Relaxed point defects in PbBiFSe2 (P4/nmm)

Each is one defect in a periodic cell, named by the atoms that it adds and removes. Nearby atoms may have rearranged, and its site needn't be the most stable one. Unless it was free, the lattice is the bulk crystal's, which may come from another functional.

One interstitial Bi atom (Bi17F16Pb16Se32, charge +4, atomic moments summing to 0.7 μB), loosely relaxed in r2SCAN+rVV10:
81
Lattice="8.283 8.283 0 -8.283 8.283 0 0 0 14.4045" pbc="T T T"
F -3.106 3.105 0.017
F -5.175 5.187 0.026
F -1.02 5.22 0.031
F 0.99 7.237 0.019
F 5.223 7.221 0.043
F -3.061 7.273 0.038
F 3.109 9.306 0.029
F 7.26 9.274 0.03
F 1.025 11.387 0.022
F 0.991 15.539 0.018
F 0.919 3.098 0.072
F 3.102 5.331 0.105
F -5.178 9.176 0.097
F -1.049 9.262 0.052
F -2.924 11.372 0.123
F -1.055 13.512 0.057
Pb -3.153 5.136 1.532
Pb 1.066 9.353 1.525
Pb 5.131 9.359 1.532
Pb 1.066 13.424 1.524
Pb 0.856 0.865 1.686
Pb 0.854 5.352 1.696
Pb 5.359 5.369 1.716
Pb -2.928 9.127 1.704
Se 3.013 3.103 2.629
Se -1.064 3.11 2.695
Se -5.181 7.223 2.711
Se 3.104 7.268 2.716
Se -1.016 11.389 2.722
Se 3.11 11.389 2.711
Se -1.033 7.247 2.809
Se 7.249 7.251 2.809
Bi -1.032 3.107 5.323
Bi -5.128 7.201 5.34
Bi 3.156 7.296 5.345
Bi -0.915 11.389 5.348
Bi -5.038 11.39 5.358
Bi 3.183 11.39 5.354
Bi -0.947 7.235 5.467
Bi -0.948 15.546 5.467
Se 1 1.043 5.656
Se 1.001 5.168 5.656
Se 5.131 5.158 5.69
Se -3.15 9.333 5.689
Se -3.142 5.174 5.768
Se 1.01 9.309 5.784
Se 5.142 9.321 5.769
Se 1.009 13.469 5.779
Se 3.072 3.102 8.409
Se -1.068 3.103 8.677
Se -1.053 7.249 8.734
Se 3.09 7.225 8.705
Se 7.228 7.234 8.737
Se -5.194 7.264 8.698
Se -1.038 11.387 8.703
Se 3.092 11.384 8.701
Bi 0.942 0.978 8.916
Bi 0.945 5.224 8.92
Bi -3.053 9.26 8.934
Bi -3.055 13.508 8.946
Bi -3.17 5.149 9.12
Bi 1.059 9.338 9.128
Bi 5.114 9.338 9.122
Bi 1.06 13.432 9.127
Pb 3.072 3.093 11.255
Se 1.056 1.067 11.616
Se 1.059 5.133 11.619
Se -3.153 9.373 11.63
Se -3.156 13.393 11.641
Se -3.106 5.176 11.75
Se 1.028 9.313 11.759
Se 5.176 9.314 11.752
Se 1.027 13.462 11.758
Pb -1.102 3.104 12.939
Pb -5.185 7.182 12.932
Pb 3.098 7.31 12.936
Pb -0.968 11.384 12.932
Pb 3.105 11.387 12.9
Pb -1.042 7.241 13.025
Pb 7.237 7.245 13.026
Bi -5.139 11.396 14.341

One interstitial Bi atom (Bi17F16Pb16Se32, charge +2, atomic moments summing to 0.7 μB), loosely relaxed in r2SCAN+rVV10:
81
Lattice="8.283 8.283 0 -8.283 8.283 0 0 0 14.4045" pbc="T T T"
F -5.176 5.184 0.024
F -1.031 5.203 0.047
F 1.007 7.248 0.038
F 3.107 9.307 0.027
F 7.249 9.289 0.045
F 1.025 11.387 0.022
F 5.173 11.387 0.016
F 1.008 15.53 0.035
F 0.887 3.097 0.064
F 3.104 5.347 0.096
F 5.209 7.229 0.058
F -3.075 7.265 0.054
F -5.175 9.166 0.087
F -1.041 9.276 0.063
F -2.929 11.373 0.11
F -1.046 13.498 0.065
Pb -3.146 5.14 1.517
Pb 1.062 9.348 1.519
Pb 5.138 9.352 1.518
Pb 1.06 13.429 1.516
Pb 0.871 0.885 1.674
Pb 0.868 5.332 1.686
Pb 5.341 5.353 1.712
Pb -2.947 9.146 1.7
Se 3.049 3.11 2.614
Se -1.062 3.106 2.716
Se -5.179 7.223 2.724
Se 3.108 7.267 2.734
Se -1.013 11.39 2.739
Se 3.108 11.389 2.719
Se -1.035 7.246 2.792
Se 7.253 7.252 2.792
Bi -0.99 3.106 5.35
Bi -5.035 11.39 5.349
Bi -5.116 7.221 5.356
Bi 3.167 7.276 5.366
Bi -0.938 11.39 5.371
Bi 3.185 11.389 5.363
Bi -0.95 7.238 5.46
Bi -0.949 15.54 5.46
Se 1.006 1.033 5.662
Se 1.005 5.179 5.664
Se 5.152 5.186 5.686
Se -3.132 9.31 5.68
Se -3.134 5.169 5.759
Se 1.01 9.318 5.771
Se 5.15 9.326 5.76
Se 1.012 13.459 5.772
Se 3.006 3.102 8.259
Se -1.056 3.103 8.697
Se -5.202 7.238 8.719
Se 3.084 7.248 8.725
Se 7.214 7.227 8.682
Se -1.066 7.262 8.686
Se -1.065 11.384 8.723
Se 3.093 11.386 8.712
Bi 0.963 0.984 8.978
Bi 0.965 5.218 8.984
Bi 5.193 5.214 9.001
Bi -3.088 9.27 8.996
Bi -3.148 5.155 9.112
Bi 1.034 9.336 9.121
Bi 5.134 9.333 9.115
Bi 1.033 13.434 9.12
Pb -5.188 11.372 11.228
Se 1.004 1.016 11.655
Se -3.113 5.174 11.747
Se 1.013 5.184 11.658
Se -3.079 9.289 11.671
Se 5.171 9.317 11.749
Se -3.085 13.478 11.675
Se 1.031 9.318 11.754
Se 1.034 13.454 11.754
Pb -1.083 3.102 12.905
Pb -5.19 7.204 12.91
Pb 3.094 7.289 12.912
Pb -0.991 11.384 12.915
Pb 3.106 11.387 12.89
Pb -1.042 7.243 13
Pb 7.236 7.241 12.999
Bi -5.155 11.399 14.278

One interstitial Pb atom (Bi16F16Pb17Se32, charge +4), relaxed in r2SCAN+rVV10:
81
Lattice="8.283 8.283 0 -8.283 8.283 0 0 0 14.4045" pbc="T T T"
F -5.172 5.186 0.008
F 3.102 5.162 0.004
F 1.031 11.289 0.014
F 5.184 11.297 0.018
F 3.112 9.236 0.062
F -5.175 9.314 0.105
Pb 0.797 0.952 1.231
Pb 0.874 5.185 1.245
Pb -2.951 13.463 1.214
Pb -2.872 9.231 1.256
Pb -3.094 5.115 1.448
Pb 1.023 13.4 1.449
Pb 1.042 9.319 1.463
Pb 5.169 9.325 1.458
Se -1.008 3.105 2.683
Se -1.048 7.208 2.68
Se -1.037 11.38 2.671
Se 3.108 11.351 2.664
Se -1.019 15.495 2.658
Se -5.178 7.038 2.925
Se 3.125 6.785 2.956
Se 3.121 4.351 3.148
Pb -5.206 9.687 3.467
Bi -0.932 3.1 5.312
Bi -1.079 7.322 5.297
Bi 3.143 11.326 5.283
Bi -1.008 11.356 5.3
Bi -0.899 15.6 5.265
Se -7.171 9.334 5.634
Se -3.263 9.349 5.645
Bi -5.122 6.971 5.712
Bi 3.18 7.313 5.7
Se 0.939 9.314 5.673
Se 5.17 9.307 5.67
Se -3.105 5.068 5.786
Se 0.968 13.411 5.758
Se 0.915 5.251 5.991
Bi 3.151 3.518 6.051
Se 5.213 5.324 6.077
Se -1.018 3.079 8.713
Se -1.079 7.255 8.722
Se -1.067 11.381 8.718
Se 3.098 11.366 8.654
Se -1.001 15.546 8.731
Se -5.172 7.207 8.778
Se 3.093 7.242 8.815
Se 3.113 3.172 8.909
Bi 0.981 1.007 9.148
Bi -3.121 5.122 9.106
Bi 1.019 9.333 9.076
Bi 5.165 9.334 9.076
Bi 1.025 13.413 9.093
Bi 0.935 5.212 9.202
Bi -3.07 9.29 9.151
Bi -3.026 13.504 9.243
Se -3.149 5.157 11.736
Se -7.238 9.312 11.748
Se 1.059 9.303 11.701
Se 5.152 9.307 11.701
Se 1.076 13.441 11.724
Se 1.036 5.141 11.819
Se -3.111 9.31 11.75
Se -3.107 13.422 11.859
Pb -1.015 7.207 12.736
Pb -1.056 15.492 12.726
Pb -1.119 3.104 12.752
Pb -0.952 11.379 12.755
Pb -5.177 7.212 12.921
Pb 3.101 7.253 12.909
Pb 3.101 11.356 12.896
Pb -5.184 11.345 12.961
F -1.162 5.15 14.309
F 0.995 7.291 14.344
F 5.21 7.3 14.348
F -0.889 13.431 14.304
F 0.98 3.028 14.381
F -3.066 7.267 14.376
F -0.976 9.295 14.376
F 7.184 9.302 14.362
F -3.057 11.292 14.386
F 0.992 15.549 14.359

One interstitial Pb atom (Bi16F16Pb17Se32, charge +2), loosely relaxed in r2SCAN+rVV10:
81
Lattice="8.283 8.283 0 -8.283 8.283 0 0 0 14.4045" pbc="T T T"
F -3.103 3.106 0.023
F -5.176 5.188 0.033
F -1.026 5.211 0.043
F 0.994 7.248 0.035
F 5.219 7.24 0.05
F -3.07 7.255 0.042
F 3.107 9.302 0.036
F 7.25 9.277 0.039
F 1.018 11.387 0.029
F 0.996 15.531 0.027
F 0.833 3.089 0.125
F -1.028 9.262 0.052
F -1.035 13.511 0.056
F 3.099 5.438 0.177
F -5.177 9.095 0.154
F -2.82 11.37 0.188
Pb -3.136 5.147 1.531
Pb 1.058 9.344 1.53
Pb 5.148 9.347 1.526
Pb 1.058 13.436 1.527
Pb 0.909 0.92 1.641
Pb 0.904 5.306 1.666
Pb 5.326 5.333 1.701
Pb -2.972 9.178 1.679
Se 3.07 3.105 2.632
Se -1.073 3.104 2.722
Se -5.18 7.215 2.73
Se 3.108 7.28 2.744
Se 3.105 11.389 2.714
Se -1.035 7.247 2.773
Se 7.254 7.254 2.776
Se -1.005 11.39 2.75
Bi -1.035 3.109 5.346
Bi -5.149 7.21 5.349
Bi -5.125 11.392 5.263
Bi 3.146 11.393 5.349
Bi -0.989 7.24 5.425
Bi 3.135 7.278 5.363
Bi -0.959 11.393 5.373
Bi -0.989 15.531 5.425
Se 1.013 5.169 5.65
Se 1.01 1.039 5.655
Se 5.141 5.171 5.666
Se -3.139 9.321 5.661
Se -3.138 5.172 5.76
Se 1.012 9.313 5.772
Se 5.147 9.319 5.764
Se 1.009 13.463 5.773
Se 3.09 3.099 8.343
Se -1.046 3.1 8.69
Se -5.187 7.245 8.705
Se -1.048 7.246 8.669
Se 3.097 7.241 8.72
Se 7.23 7.238 8.671
Se -1.048 11.384 8.712
Se 3.095 11.384 8.721
Bi 0.936 0.96 8.953
Bi 0.941 5.235 8.961
Bi 5.232 5.234 8.979
Bi -3.046 9.244 8.969
Bi -3.144 5.151 9.13
Bi 1.038 9.334 9.137
Bi 5.138 9.336 9.136
Bi 1.039 13.433 9.133
Pb 3.074 3.076 11.217
Se 0.995 1.003 11.627
Se 1.007 5.194 11.635
Se 5.181 5.181 11.648
Se -3.091 9.299 11.64
Se -3.115 5.17 11.758
Se 1.038 9.318 11.763
Se 5.169 9.32 11.76
Se 1.038 13.454 11.76
Pb -1.06 3.104 12.948
Pb -0.997 11.383 12.944
Pb 3.109 11.391 12.905
Pb -5.185 7.222 12.953
Pb -1.042 7.246 12.999
Pb 7.233 7.236 12.994
Pb 3.095 7.28 12.951
Pb -5.116 11.418 14.204

One interstitial Pb atom (Bi16F16Pb17Se32, charge +3, atomic moments summing to 0.7 μB), loosely relaxed in r2SCAN+rVV10:
81
Lattice="8.283 8.283 0 -8.283 8.283 0 0 0 14.4045" pbc="T T T"
F -3.1 3.105 0.03
F -5.173 5.191 0.038
F -1.019 5.225 0.033
F 0.986 7.24 0.022
F 5.232 7.236 0.03
F -3.054 7.26 0.027
F -1.032 9.256 0.041
F 3.111 9.3 0.039
F 7.258 9.264 0.033
F 1.023 11.387 0.032
F -1.038 13.518 0.042
F 0.987 15.537 0.018
F 0.822 3.09 0.142
F 3.102 5.424 0.169
F -5.178 9.088 0.161
F -2.838 11.375 0.17
Pb -3.138 5.146 1.541
Pb 1.065 9.347 1.536
Pb 5.146 9.349 1.539
Pb 1.065 13.433 1.534
Pb 0.909 0.911 1.664
Pb 0.909 5.309 1.673
Pb 5.322 5.323 1.682
Pb -2.966 9.182 1.673
Se 3.086 3.102 2.617
Se -1.069 3.105 2.719
Se -5.178 7.218 2.731
Se 3.109 7.277 2.739
Se -1.002 11.391 2.735
Se 3.109 11.389 2.711
Se -1.034 7.248 2.776
Se 7.25 7.25 2.777
Bi -5.134 11.39 5.242
Bi -1.056 3.105 5.347
Bi -5.151 7.206 5.356
Bi -0.998 7.252 5.422
Bi 3.131 7.285 5.365
Bi -0.952 11.39 5.361
Bi 3.144 11.39 5.35
Bi -0.999 15.524 5.421
Se 1.007 1.04 5.677
Se 1.004 5.168 5.679
Se 5.137 5.165 5.692
Se -3.145 9.328 5.693
Se -3.138 5.174 5.77
Se 1.011 9.311 5.782
Se 5.144 9.318 5.774
Se 1.011 13.465 5.78
Se 3.084 3.103 8.37
Se -1.056 3.103 8.698
Se -1.049 7.249 8.725
Se 3.096 7.225 8.724
Se 7.231 7.236 8.722
Se -5.188 7.263 8.71
Se -1.036 11.386 8.709
Se 3.099 11.385 8.715
Bi 0.93 0.967 8.905
Bi 0.932 5.234 8.91
Bi -3.044 9.249 8.916
Bi -3.046 13.516 8.923
Bi -3.163 5.154 9.138
Bi 1.05 9.336 9.138
Bi 5.121 9.332 9.138
Bi 1.05 13.433 9.137
Pb 3.08 3.091 11.192
Se 1.057 1.064 11.61
Se 1.06 5.135 11.616
Se -3.146 9.364 11.619
Se -3.149 13.401 11.627
Se -3.104 5.173 11.763
Se 1.036 9.316 11.762
Se 5.18 9.318 11.763
Se 1.036 13.459 11.761
Pb 3.109 11.389 12.914
Pb -1.072 3.103 12.967
Pb -5.178 7.208 12.962
Pb -1.035 7.244 13.023
Pb 7.245 7.245 13.021
Pb 3.105 7.288 12.96
Pb -0.988 11.386 12.953
Pb -5.142 11.4 14.202

One interstitial Pb atom (Bi16F16Pb17Se32, charge +1, atomic moments summing to 0.7 μB), loosely relaxed in r2SCAN+rVV10:
81
Lattice="8.283 8.283 0 -8.283 8.283 0 0 0 14.4045" pbc="T T T"
F -3.105 3.106 0.03
F -5.177 5.189 0.036
F -1.035 5.212 0.043
F 5.218 7.241 0.048
F -3.069 7.255 0.044
F 0.999 7.254 0.036
F 3.106 9.302 0.036
F 7.242 9.278 0.041
F 1.024 11.388 0.034
F 0.999 15.525 0.031
F 0.812 3.091 0.138
F -1.027 9.267 0.052
F -1.033 13.506 0.053
F 3.1 5.433 0.167
F -5.179 9.082 0.156
F -2.835 11.374 0.172
Pb -3.135 5.15 1.531
Pb 1.059 9.342 1.529
Pb 5.149 9.346 1.526
Pb 1.058 13.439 1.526
Pb 0.904 0.917 1.647
Pb 0.904 5.306 1.661
Pb 5.316 5.324 1.681
Pb -2.975 9.182 1.671
Se 3.052 3.109 2.596
Se -1.073 3.104 2.738
Se -5.179 7.219 2.747
Se 3.106 11.39 2.722
Se -1.037 7.247 2.779
Se 7.247 7.249 2.779
Se 3.106 7.277 2.752
Se -1.01 11.39 2.752
Bi -5.109 11.39 5.271
Bi -1.018 3.107 5.373
Bi -5.143 7.211 5.378
Bi -0.985 7.243 5.442
Bi 3.141 7.276 5.386
Bi -0.965 11.391 5.388
Bi 3.154 11.392 5.363
Bi -0.988 15.528 5.439
Se 1.015 1.028 5.672
Se 1.016 5.18 5.674
Se 5.141 5.18 5.685
Se -3.142 9.311 5.68
Se -3.125 5.166 5.77
Se 1.01 9.321 5.773
Se 5.157 9.328 5.768
Se 1.008 13.455 5.777
Se 3.046 3.1 8.277
Se -1.025 3.102 8.7
Se -5.189 7.223 8.722
Se 7.226 7.23 8.667
Se -1.053 7.253 8.669
Se 3.095 7.264 8.73
Se -1.074 11.384 8.716
Se 3.101 11.384 8.712
Bi 0.952 0.968 8.948
Bi 0.955 5.233 8.953
Bi 5.213 5.23 8.965
Bi -3.067 9.252 8.955
Bi -3.134 5.156 9.12
Bi 1.026 9.332 9.124
Bi 5.149 9.33 9.122
Bi 1.026 13.436 9.123
Pb -5.192 11.371 11.17
Se 1.011 1.017 11.646
Se 1.014 5.183 11.649
Se -3.081 9.297 11.648
Se -3.086 13.466 11.658
Se -3.113 5.169 11.753
Se 1.043 9.32 11.755
Se 5.168 9.323 11.754
Se 1.043 13.452 11.754
Pb -1.057 3.104 12.935
Pb -5.181 7.226 12.937
Pb 3.101 7.27 12.936
Pb -1.003 11.384 12.936
Pb 3.111 11.39 12.9
Pb -1.038 7.244 12.99
Pb 7.241 7.242 12.984
Pb -5.142 11.403 14.181

F in place of one Se atom (Bi16F17Pb16Se31, charge +1), loosely relaxed in r2SCAN+rVV10:
80
Lattice="8.283 8.283 0 -8.283 8.283 0 0 0 14.4045" pbc="T T T"
F -1.047 9.315 0.003
F 3.114 9.315 0.004
Pb 1.025 1.03 1.436
Pb -3.113 5.179 1.528
Pb 1.035 5.176 1.498
Pb -3.114 9.315 1.492
Pb 1.036 9.318 1.485
Pb 5.179 9.314 1.497
Pb -3.117 13.447 1.528
Pb 1.033 13.46 1.495
Se -1.033 3.096 2.701
Se 3.092 3.093 2.698
Se -1.041 7.237 2.664
Se 3.1 7.236 2.667
Se -5.189 7.252 2.696
Se -1.044 11.386 2.665
Se 3.102 11.39 2.668
Se -1.035 15.529 2.702
Bi -1.031 3.114 5.33
Bi -5.15 7.235 5.325
Bi -1.023 7.238 5.305
Bi 3.125 7.237 5.308
Bi -5.15 11.394 5.328
Bi -1.025 11.389 5.305
Bi 3.126 11.391 5.308
Bi -1.031 15.514 5.331
Se -3.121 5.172 5.728
Se 1.019 5.17 5.719
Se 5.162 5.175 5.73
Se -3.125 9.312 5.715
Se 1.018 9.314 5.708
Se 5.165 9.314 5.717
Se 1.02 13.459 5.721
Se 1.027 1.031 5.859
Se -1.017 7.241 8.691
Se 3.119 7.242 8.696
Se -1.015 11.388 8.692
Se 3.117 11.388 8.694
Se -1.011 3.09 8.783
Se -5.176 7.256 8.772
Se -5.177 11.371 8.761
Se -1.013 15.543 8.791
Bi -3.104 5.166 9.082
Bi 1.036 5.185 9.099
Bi 5.186 5.184 9.085
Bi -7.218 9.331 9.09
Bi -3.088 9.319 9.094
Bi 1.034 9.317 9.077
Bi 5.157 9.319 9.097
Bi 1.033 13.442 9.096
F -7.147 9.346 11.25
Se -3.108 5.177 11.731
Se 1.036 5.182 11.723
Se -3.088 9.315 11.721
Se 1.039 9.318 11.717
Se 5.168 9.314 11.722
Se 1.036 13.445 11.722
Se -3.108 13.453 11.734
Pb -1.085 3.145 12.935
Pb 3.119 3.124 12.926
Pb -5.155 7.214 12.924
Pb 7.194 7.195 12.936
Pb -1.031 7.258 12.899
Pb 3.086 7.252 12.899
Pb -1.034 11.368 12.897
Pb 3.086 11.372 12.901
F 1.034 3.058 14.346
F -1.017 1.031 14.372
F -3.066 3.116 14.382
F -1.054 5.124 14.388
F 3.114 5.118 14.384
F -5.169 5.227 14.384
F -3.16 7.232 14.376
F 1.035 7.232 14.402
F 5.214 7.229 14.384
F -7.251 7.276 14.352
F -5.209 9.315 14.359
F -3.16 11.394 14.377
F 1.034 11.394 14.399
F -1.053 13.502 14.39

F in place of one Bi atom (Bi15F17Pb16Se32, charge -2), loosely relaxed in r2SCAN+rVV10:
80
Lattice="8.283 8.283 0 -8.283 8.283 0 0 0 14.4045" pbc="T T T"
F -1.045 5.193 0.015
F 3.113 5.195 0.016
F -3.093 7.239 0.004
F 5.161 7.237 0.005
F -5.201 9.319 -0.001
F -3.094 11.399 0.004
F 5.162 11.399 0.003
F -1.046 13.442 0.016
F 3.114 13.441 0.014
Pb 1.038 9.319 1.437
Pb 1.034 1.036 1.53
Pb -3.105 5.176 1.524
Pb 1.034 5.157 1.484
Pb 5.177 5.178 1.526
Pb -3.126 9.32 1.484
Pb 5.202 9.318 1.483
Pb 1.034 13.479 1.482
Se -1.031 3.103 2.717
Se 3.098 3.104 2.71
Se -5.184 7.251 2.71
Se -1.032 7.257 2.685
Se 3.096 7.257 2.689
Se 7.251 7.251 2.715
Se -1.033 11.383 2.688
Se 3.095 11.381 2.686
Bi -1.022 7.253 5.333
Bi 3.129 7.254 5.334
Bi -1.021 11.386 5.332
Bi 3.13 11.387 5.331
Bi -0.99 3.084 5.388
Bi -5.181 7.27 5.38
Bi -5.185 11.371 5.382
Bi -0.993 15.557 5.389
Se -3.113 5.174 5.633
Se 5.169 5.178 5.632
Se 1.029 5.186 5.659
Se -3.12 9.322 5.664
Se 1.025 9.321 5.675
Se 5.172 9.32 5.662
Se 1.028 13.457 5.662
Se 1.031 1.036 5.808
Se -1.028 3.126 8.612
Se 3.108 3.121 8.619
Se -5.178 7.235 8.618
Se -1.026 15.515 8.623
Se -1.03 7.265 8.658
Se 3.127 7.264 8.656
Se -1.033 11.375 8.657
Se 3.128 11.371 8.656
Bi -3.11 5.175 8.96
Bi 5.172 5.179 8.961
Bi 1.018 5.044 9.053
Bi -3.274 9.318 9.055
Bi 1.024 9.319 9.056
Bi 5.317 9.321 9.056
Bi 1.021 13.592 9.058
F -7.236 9.326 9.999
Se -3.106 5.179 11.656
Se 1.036 5.16 11.708
Se 5.177 5.177 11.656
Se -3.144 9.323 11.707
Se 1.037 9.316 11.705
Se 5.207 9.311 11.708
Se 1.037 13.48 11.707
Se 1.032 1.037 11.789
Pb -1.073 3.139 12.888
Pb 3.131 3.138 12.892
Pb -5.151 7.215 12.892
Pb -1.059 7.233 12.868
Pb 3.114 7.232 12.871
Pb 7.211 7.211 12.888
Pb -1.056 11.4 12.869
Pb 3.118 11.403 12.87
F -1.014 1.035 14.403
F 1.032 3.087 14.393
F 1.033 7.241 14.379
F -7.25 7.268 14.392
F -1.047 9.319 14.39
F 3.115 9.318 14.391
F 1.033 11.396 14.378

F in place of one Bi atom (Bi15F17Pb16Se32, charge -4), loosely relaxed in r2SCAN+rVV10:
80
Lattice="8.283 8.283 0 -8.283 8.283 0 0 0 14.4045" pbc="T T T"
F -1.037 5.247 0.049
F 3.067 5.247 0.049
F -3.083 7.288 0.023
F 1.022 7.255 0.026
F 5.119 7.281 0.019
F -5.152 9.298 0.049
F -1.049 9.32 0.045
F 3.096 9.32 0.042
F 7.184 9.291 0.047
F -3.077 11.377 0.046
F 1.022 11.379 0.032
F 5.116 11.385 0.036
F -1.013 13.428 0.039
F 3.052 13.424 0.033
F 1.02 15.481 0.033
F 1.015 3.185 0.053
Pb -3.163 5.21 1.47
Pb 1.017 5.177 1.516
Pb 5.186 5.201 1.469
Pb -3.159 9.31 1.526
Pb 1.019 9.338 1.491
Pb 5.184 9.302 1.523
Pb -7.273 9.262 1.572
Pb 1.016 13.52 1.56
Se -1.146 3.21 2.687
Se 3.16 3.195 2.716
Se -1.062 7.275 2.738
Se 3.099 7.272 2.739
Se -1.061 11.382 2.725
Se 3.095 11.382 2.73
Se -5.196 7.243 2.829
Se 7.222 7.236 2.808
Se 1.011 1.224 4.723
Bi -1.019 3.175 5.358
Bi 3.154 3.19 5.401
Bi -1.056 7.281 5.376
Bi 3.182 7.282 5.376
Bi -1.038 11.411 5.365
Bi 3.16 11.417 5.372
Bi -0.784 15.705 5.55
Bi -5.326 7.365 5.591
Se 1.005 13.378 5.631
Se -3.184 5.23 5.736
Se 1.01 5.235 5.693
Se 5.179 5.227 5.722
Se -3.181 9.34 5.742
Se 0.992 9.326 5.71
Se 5.195 9.343 5.718
F -7.217 7.777 6.991
Se -0.984 3.01 8.62
Se -1.02 7.244 8.724
Se 3.078 7.241 8.721
Se -5.229 11.309 8.653
Se -1.027 11.41 8.716
Se 3.094 11.403 8.718
Se -5.041 7.154 8.844
Se 7.109 7.162 8.813
Bi 1.013 4.991 9.076
Bi -3.069 5.132 9.057
Bi 5.12 5.148 9.059
Bi -3.224 9.322 9.106
Bi 1.019 9.32 9.122
Bi 5.267 9.32 9.09
Bi 1.007 13.61 9.055
Se 1.02 1.027 11.638
Se -3.076 5.139 11.735
Se 1.018 5.136 11.726
Se 5.13 5.147 11.731
Se 5.177 9.33 11.745
Se 1.018 13.463 11.701
Se -3.127 9.331 11.755
Se 1.023 9.322 11.751
Pb 2.953 2.979 12.842
Pb -5.326 7.378 12.788
Pb 7.349 7.371 12.791
Pb -0.941 2.989 12.852
Pb -1.097 7.21 12.931
Pb 3.125 7.207 12.927
Pb -1.09 11.434 12.95
Pb 3.123 11.439 12.946

F in place of one Bi atom (Bi15F17Pb16Se32, charge -1, atomic moments summing to 0.7 μB), loosely relaxed in r2SCAN+rVV10:
80
Lattice="8.283 8.283 0 -8.283 8.283 0 0 0 14.4045" pbc="T T T"
F -1.046 5.189 0.005
F 3.114 5.189 0.005
F -1.046 13.448 0.006
F 3.115 13.447 0.004
Pb 1.038 9.318 1.443
Pb 1.035 1.036 1.524
Pb -3.105 5.176 1.523
Pb 1.035 5.158 1.479
Pb 5.177 5.179 1.523
Pb -3.117 9.319 1.485
Pb 5.194 9.318 1.48
Pb 1.035 13.478 1.478
Se -1.033 3.102 2.697
Se 3.1 3.103 2.696
Se -5.182 7.252 2.696
Se -1.033 7.251 2.679
Se 3.099 7.253 2.679
Se 7.251 7.251 2.699
Se -1.032 11.387 2.68
Se 3.1 11.384 2.678
Bi -1.021 7.241 5.316
Bi 3.133 7.243 5.319
Bi -1.022 11.4 5.316
Bi 3.133 11.399 5.317
Bi -0.994 3.097 5.354
Bi -5.178 7.257 5.352
Bi -5.178 11.382 5.353
Bi -0.996 15.543 5.357
Se -3.12 5.179 5.676
Se 1.023 5.185 5.679
Se 5.161 5.179 5.675
Se -3.123 9.32 5.673
Se 1.02 9.319 5.683
Se 5.167 9.321 5.668
Se 1.021 13.454 5.681
Se 1.022 1.036 5.826
Se -1.048 3.134 8.652
Se -5.147 7.228 8.651
Se -1.028 7.264 8.666
Se 3.134 7.262 8.66
Se -5.145 11.411 8.657
Se -1.032 11.374 8.668
Se 3.138 11.376 8.66
Se -1.045 15.506 8.661
Bi -3.114 5.174 8.969
Bi 5.169 5.183 8.97
Bi 1.021 5.083 9.057
Bi -3.215 9.317 9.063
Bi 1.024 9.319 9.074
Bi 5.25 9.318 9.065
Bi 1.022 13.554 9.057
F -7.224 9.325 9.996
Se -3.109 5.179 11.65
Se 1.033 5.148 11.703
Se 5.175 5.174 11.651
Se -3.128 9.317 11.709
Se 1.036 9.318 11.707
Se 5.191 9.317 11.711
Se 1.029 13.493 11.703
Se 1.035 1.037 11.785
Pb -1.082 3.138 12.899
Pb -5.144 7.217 12.902
Pb -1.05 7.238 12.874
Pb 3.105 7.239 12.874
Pb 7.201 7.214 12.897
Pb -5.143 11.418 12.902
Pb -1.048 11.393 12.876
Pb 3.107 11.398 12.874
F -1.016 1.036 14.391
F 1.033 3.082 14.38
F -3.091 7.239 14.401
F 1.033 7.242 14.376
F 5.159 7.238 14.4
F -7.25 7.272 14.38
F -5.197 9.319 14.393
F -1.041 9.319 14.383
F 3.11 9.318 14.381
F -3.092 11.397 14.401
F 1.033 11.396 14.376
F 5.16 11.399 14.399

F in place of one Bi atom (Bi15F17Pb16Se32, charge -3, atomic moments summing to 0.6 μB), loosely relaxed in r2SCAN+rVV10:
80
Lattice="8.283 8.283 0 -8.283 8.283 0 0 0 14.4045" pbc="T T T"
F 1.017 3.165 0.012
F -1.037 5.213 0.029
F 3.073 5.217 0.033
F -3.103 7.278 0.008
F 1.017 7.255 0.029
F 5.15 7.273 0
F -5.179 9.304 0.007
F -1.048 9.321 0.043
F 3.098 9.322 0.04
F 7.217 9.3 0.004
F -3.103 11.387 0.026
F 1.022 11.385 0.03
F 5.153 11.392 0.016
F -1.023 13.466 0.017
F 3.064 13.458 0.018
Pb -3.159 5.213 1.484
Pb 1.017 5.157 1.514
Pb 5.191 5.205 1.487
Pb -3.178 9.312 1.507
Pb 1.019 9.338 1.513
Pb 5.214 9.304 1.507
Pb 1.015 13.54 1.538
Pb -7.276 9.262 1.583
Se -1.138 3.205 2.702
Se 3.156 3.188 2.731
Se -1.067 7.267 2.724
Se 3.105 7.264 2.72
Se -1.074 11.377 2.696
Se 3.108 11.383 2.704
Se -5.191 7.239 2.831
Se 7.224 7.23 2.819
Se 1.012 1.193 4.775
Bi -1.039 11.387 5.338
Bi 3.166 11.392 5.348
Bi -1.021 3.152 5.374
Bi 3.156 3.166 5.417
Bi -1.056 7.267 5.364
Bi 3.19 7.268 5.359
Bi -5.307 7.34 5.577
Se 0.999 13.333 5.595
Bi -0.788 15.666 5.565
Se 1.006 5.221 5.698
Se 0.986 9.31 5.701
Se 5.2 9.321 5.735
Se -3.191 5.211 5.759
Se 5.172 5.208 5.75
Se -3.197 9.316 5.763
F -7.219 7.644 7.015
Se -0.996 3.026 8.679
Se -1.014 7.252 8.728
Se 3.072 7.254 8.715
Se -5.239 11.309 8.712
Se -1.015 11.445 8.71
Se 3.086 11.433 8.71
Se 7.097 7.195 8.902
Se -5.041 7.202 8.963
Bi 1.007 13.638 9.026
Bi 1.004 5.03 9.078
Bi -3.081 5.154 9.059
Bi 5.118 5.167 9.055
Bi -3.201 9.347 9.107
Bi 1.013 9.344 9.107
Bi 5.228 9.345 9.092
Se 1.025 1.03 11.583
Se 1.022 5.16 11.727
Se 1.026 9.331 11.744
Se 1.017 13.462 11.681
Se -3.075 5.144 11.755
Se 5.136 5.166 11.75
Se 5.161 9.343 11.75
Se -3.11 9.353 11.762
Pb -5.256 7.304 12.78
Pb 7.269 7.292 12.78
Pb -1.013 3.074 12.865
Pb 3.028 3.065 12.873
Pb -1.073 7.24 12.939
Pb 3.103 7.236 12.936
Pb -1.066 11.42 12.949
Pb 3.102 11.422 12.95
F 1.028 15.509 14.39
